Relaxed crystal structures

GeNbO (I4/mmm), relaxed in r2SCAN:
{"group": "I4/mmm", "cell": {"a": 2.907, "c": 18.982}, "sites": [["Ge", "4e", 0, 0, 0.0641], ["Nb", "4e", 0, 0, 0.3346], ["O", "4e", 0, 0, 0.2121]]}

GeNbO (Cmcm), relaxed in r2SCAN:
{"group": "Cmcm", "cell": {"a": 2.956, "b": 15.61, "c": 3.694}, "sites": [["Nb", "4c", 0, 0.168, 0.25], ["Ge", "4c", 0, 0.4349, 0.25], ["O", "4c", 0, 0.7704, 0.25]]}

ZrGeO (Cmcm), relaxed in r2SCAN:
{"group": "Cmcm", "cell": {"a": 3.74, "b": 13.419, "c": 3.595}, "sites": [["Zr", "4c", 0, 0.1587, 0.25], ["Ge", "4c", 0, 0.4401, 0.25], ["O", "4c", 0, 0.7385, 0.25]]}

GeNbO (P-421m), relaxed in r2SCAN:
{"group": "P-42_1m", "cell": {"a": 4.806, "c": 44.585}, "sites": [["Nb", "2c", 0, 0.5, 0.8077], ["Nb", "2c", 0, 0.5, 0.8793], ["Nb", "2c", 0, 0.5, 0.9505], ["Nb", "2c", 0, 0.5, 0.0122], ["Nb", "2c", 0, 0.5, 0.0844], ["Nb", "2c", 0, 0.5, 0.1575], ["O", "4e", 0.2797, 0.7797, 0.8176], ["O", "4e", 0.3015, 0.8015, 0.8825], ["O", "4e", 0.2991, 0.7991, 0.9483], ["O", "4e", 0.2799, 0.7799, 0.02], ["O", "4e", 0.301, 0.801, 0.0857], ["O", "4e", 0.2906, 0.7906, 0.15], ["Ge", "4e", 0.2405, 0.7405, 0.2331], ["Nb", "4e", 0.2508, 0.7508, 0.7375], ["Ge", "4e", 0.2491, 0.7491, 0.2933], ["Ge", "4e", 0.2489, 0.7489, 0.674], ["Nb", "4e", 0.2502, 0.7502, 0.3571], ["Ge", "4e", 0.2502, 0.7502, 0.6116], ["Ge", "4e", 0.2498, 0.7498, 0.4213], ["Nb", "4e", 0.2498, 0.7498, 0.5477], ["Ge", "4e", 0.25, 0.75, 0.4836]]}

GeNbO (P21), relaxed in r2SCAN:
{"group": "P2_1", "cell": {"a": 6.145, "b": 4.977, "c": 33.558, "beta": 87.11}, "sites": [["Nb", "2a", 0.1416, -0.1227, 0.0325], ["Nb", "2a", 0.5864, -0.0791, 0.037], ["Nb", "2a", 0.8713, 0.4158, 0.1033], ["Nb", "2a", 0.3021, 0.3924, 0.1062], ["Nb", "2a", 0.5804, -0.0973, 0.1642], ["Nb", "2a", 0.0693, -0.1014, 0.1876], ["O", "2a", 0.3589, 0.1203, 0.0033], ["O", "2a", 0.8775, 0.091, 0.0062], ["O", "2a", 0.3665, 0.6825, 0.0668], ["O", "2a", 0.8552, 0.7014, 0.0645], ["O", "2a", 0.0894, 0.1725, 0.0742], ["O", "2a", 0.6027, 0.1926, 0.0779], ["O", "2a", 0.0844, 0.6086, 0.1398], ["O", "2a", 0.5803, 0.5877, 0.133], ["O", "2a", 0.3222, 0.1029, 0.1476], ["O", "2a", 0.8407, 0.103, 0.147], ["O", "2a", 0.3658, 0.8073, 0.2075], ["O", "2a", 0.7723, 0.7604, 0.2035], ["Ge", "2a", 0.0901, 0.3855, 0.2256], ["Ge", "2a", 0.6906, 0.2498, 0.2367], ["Nb", "2a", 0.3297, 1.0045, 0.2645], ["Nb", "2a", 0.8295, 0.7576, 0.2668], ["Ge", "2a", 0.4717, 0.4969, 0.2918], ["Ge", "2a", 0.9842, 0.2537, 0.2974], ["Ge", "2a", 0.6414, 1.0056, 0.3282], ["Ge", "2a", 0.1463, 0.75, 0.3273], ["Nb", "2a", 0.7915, 0.5, 0.3593], ["Nb", "2a", 0.2934, 0.2593, 0.3595], ["Ge", "2a", 0.9425, 0.9997, 0.3882], ["Ge", "2a", 0.4417, 0.7577, 0.3886], ["Ge", "2a", 0.1157, 0.5042, 0.4231], ["Ge", "2a", 0.6167, 0.2551, 0.4235], ["Nb", "2a", 0.2621, 1.0031, 0.4528], ["Nb", "2a", 0.7629, 0.7575, 0.453], ["Ge", "2a", 0.4106, 0.5023, 0.4823], ["Ge", "2a", 0.9111, 0.2582, 0.4825]]}

GeNbO (C2), relaxed in r2SCAN:
{"group": "C2", "cell": {"a": 5.079, "b": 8.687, "c": 45.828, "beta": 91.67}, "sites": [["Nb", "2a", 0, 0.347, 0], ["Nb", "2a", 0, 0.634, 0], ["Nb", "4c", -0.0594, -0.0099, 0.0468], ["Nb", "4c", -0.0659, 0.3387, 0.0976], ["Nb", "4c", -0.0625, 0.6345, 0.102], ["Nb", "4c", -0.0552, -0.013, 0.1568], ["Nb", "4c", -0.0307, 0.2884, 0.1617], ["O", "4c", 0.2641, -0.0096, 0.0248], ["O", "4c", 0.3256, 0.3047, 0.0261], ["O", "4c", 0.3256, 0.6765, 0.0262], ["O", "4c", 0.6308, -0.0054, 0.0735], ["O", "4c", 0.5967, 0.3276, 0.0778], ["O", "4c", 0.6169, 0.6489, 0.0774], ["O", "4c", 0.2881, -0.0252, 0.1317], ["O", "4c", 0.2526, 0.3161, 0.1288], ["O", "4c", 0.2881, 0.6559, 0.1274], ["O", "4c", 0.6811, -0.0432, 0.1865], ["O", "4c", 0.6449, 0.3153, 0.1787], ["O", "4c", 0.6345, 0.6285, 0.1865], ["Nb", "4c", 0.6855, -0.0455, 0.2325], ["Ge", "4c", 0.6512, 0.3003, 0.2299], ["Ge", "4c", 0.7189, 0.6053, 0.2275], ["Nb", "4c", 0.943, 0.1947, 0.2765], ["Ge", "4c", 0.9457, 0.5328, 0.2801], ["Ge", "4c", 0.9452, 0.8608, 0.28], ["Nb", "4c", 0.7063, 0.4479, 0.3288], ["Ge", "4c", 0.7047, 0.7781, 0.3279], ["Ge", "4c", 0.7058, 0.1162, 0.3279], ["Nb", "4c", 0.7176, -0.0526, 0.3773], ["Ge", "4c", 0.7099, 0.2785, 0.3774], ["Ge", "4c", 0.7254, 0.6164, 0.3774], ["Nb", "4c", 0.9806, 0.1978, 0.4263], ["Ge", "4c", 0.9806, 0.5331, 0.4264], ["Ge", "4c", 0.9811, 0.8622, 0.4264], ["Nb", "4c", 0.7437, 0.4476, 0.4754], ["Ge", "4c", 0.7485, 0.779, 0.4754], ["Ge", "4c", 0.7385, 0.1163, 0.4754]]}

NbO2 (C2/m), relaxed in r2SCAN:
{"group": "C2/m", "cell": {"a": 5.159, "b": 8.701, "c": 4.62, "beta": 85.94}, "sites": [["Nb", "2a", 0, 0, 0], ["Nb", "4h", 0, 0.3517, 0.5], ["O", "4i", 0.3104, 0, 0.2392], ["O", "8j", 0.8418, 0.1686, 0.2561]]}

GeNbO (Amm2), relaxed in r2SCAN:
{"group": "Amm2", "cell": {"a": 4.177, "b": 4.181, "c": 135.972}, "sites": [["Nb", "2b", 0.5, 0.5, 0], ["O", "2b", 0.5, 0, 0.0001], ["O", "2a", 0, 0.5, 0], ["Nb", "2b", 0.5, 0, 0.0148], ["Nb", "2a", 0, 0.5, 0.0149], ["O", "2a", 0, 0, 0.016], ["Nb", "2b", 0.5, 0.5, 0.0312], ["O", "2b", 0.5, 0, 0.031], ["O", "2a", 0, 0.5, 0.0309], ["Nb", "2b", 0.5, 0, 0.0464], ["Nb", "2a", 0, 0.5, 0.0464], ["O", "2a", 0, 0, 0.0467], ["Nb", "2b", 0.5, 0.5, 0.0622], ["O", "2b", 0.5, 0, 0.062], ["O", "2a", 0, 0.5, 0.062], ["Nb", "2b", 0.5, 0, 0.0776], ["Nb", "2a", 0, 0.5, 0.0776], ["O", "2a", 0, 0, 0.0777], ["Nb", "2b", 0.5, 0.5, 0.0933], ["O", "2b", 0.5, 0, 0.0932], ["O", "2a", 0, 0.5, 0.0932], ["Nb", "2b", 0.5, 0, 0.1087], ["Nb", "2a", 0, 0.5, 0.1087], ["O", "2a", 0, 0, 0.1088], ["Nb", "2b", 0.5, 0.5, 0.1243], ["O", "2b", 0.5, 0, 0.1243], ["O", "2a", 0, 0.5, 0.1243], ["Nb", "2b", 0.5, 0, 0.1399], ["Nb", "2a", 0, 0.5, 0.1399], ["O", "2a", 0, 0, 0.1399], ["Nb", "2b", 0.5, 0.5, 0.1554], ["O", "2b", 0.5, 0, 0.1555], ["O", "2a", 0, 0.5, 0.1555], ["Nb", "2b", 0.5, 0, 0.171], ["Nb", "2a", 0, 0.5, 0.171], ["O", "2a", 0, 0, 0.171], ["Nb", "2b", 0.5, 0.5, 0.1866], ["O", "2b", 0.5, 0, 0.1866], ["O", "2a", 0, 0.5, 0.1866], ["Nb", "2b", 0.5, 0, 0.2021], ["Nb", "2a", 0, 0.5, 0.2021], ["O", "2a", 0, 0, 0.2022], ["Nb", "2b", 0.5, 0.5, 0.2176], ["O", "2b", 0.5, 0, 0.2178], ["O", "2a", 0, 0.5, 0.2178], ["Nb", "2b", 0.5, 0, 0.2331], ["Nb", "2a", 0, 0.5, 0.2331], ["O", "2a", 0, 0, 0.2326], ["Ge", "2b", 0.5, 0.5, 0.2463], ["Ge", "2a", 0, 0.5, 0.257], ["Ge", "2a", 0, 0, 0.267], ["Ge", "2b", 0.5, 0, 0.2772], ["Ge", "2b", 0.5, 0.5, 0.2873], ["Ge", "2a", 0, 0.5, 0.2975], ["Ge", "2a", 0, 0, 0.3076], ["Ge", "2b", 0.5, 0, 0.3178], ["Ge", "2b", 0.5, 0.5, 0.3279], ["Ge", "2a", 0, 0.5, 0.338], ["Ge", "2a", 0, 0, 0.3481], ["Ge", "2b", 0.5, 0, 0.3583], ["Ge", "2b", 0.5, 0.5, 0.3684], ["Ge", "2a", 0, 0.5, 0.3786], ["Ge", "2a", 0, 0, 0.3887], ["Ge", "2b", 0.5, 0, 0.3988], ["Ge", "2b", 0.5, 0.5, 0.4089], ["Ge", "2a", 0, 0.5, 0.4191], ["Ge", "2a", 0, 0, 0.4292], ["Ge", "2b", 0.5, 0, 0.4393], ["Ge", "2b", 0.5, 0.5, 0.4495], ["Ge", "2a", 0, 0.5, 0.4595], ["Ge", "2a", 0, 0, 0.4698], ["Ge", "2b", 0.5, 0, 0.4799]]}

GeNbO (C2/m), relaxed in r2SCAN:
{"group": "C2/m", "cell": {"a": 9.337, "b": 3.248, "c": 7.917, "beta": 131.16}, "sites": [["Nb", "4i", 0.9175, 0, 0.7409], ["O", "4i", 0.3807, 0, 0.5684], ["Ge", "4i", 0.7149, 0, 0.0968]]}

GeNbO (P21/c), relaxed in r2SCAN:
{"group": "P2_1/c", "cell": {"a": 29.397, "b": 4.933, "c": 5.959, "beta": 94.93}, "sites": [["Ge", "4e", 0.02, 0.1306, 0.3502], ["Ge", "4e", 0.0893, 0.1285, 0.6872], ["Ge", "4e", 0.1293, 0.6329, 0.886], ["Ge", "4e", 0.1995, 0.6162, 0.2181], ["Ge", "4e", 0.2409, 0.155, 0.4171], ["Nb", "4e", 0.0544, 0.6311, 0.5196], ["Nb", "4e", 0.1623, 0.1287, 0.0543], ["Nb", "4e", 0.2692, 0.6339, 0.5852], ["Nb", "4e", 0.3721, 0.0046, 0.9119], ["Nb", "4e", 0.4607, 0.0072, 0.5939], ["O", "4e", 0.3149, 0.6775, 0.319], ["O", "4e", 0.3515, 0.2044, 0.1385], ["O", "4e", 0.3981, 0.7076, 0.0871], ["O", "4e", 0.4321, 0.2017, 0.8863], ["O", "4e", 0.4799, 0.7251, 0.8352]]}
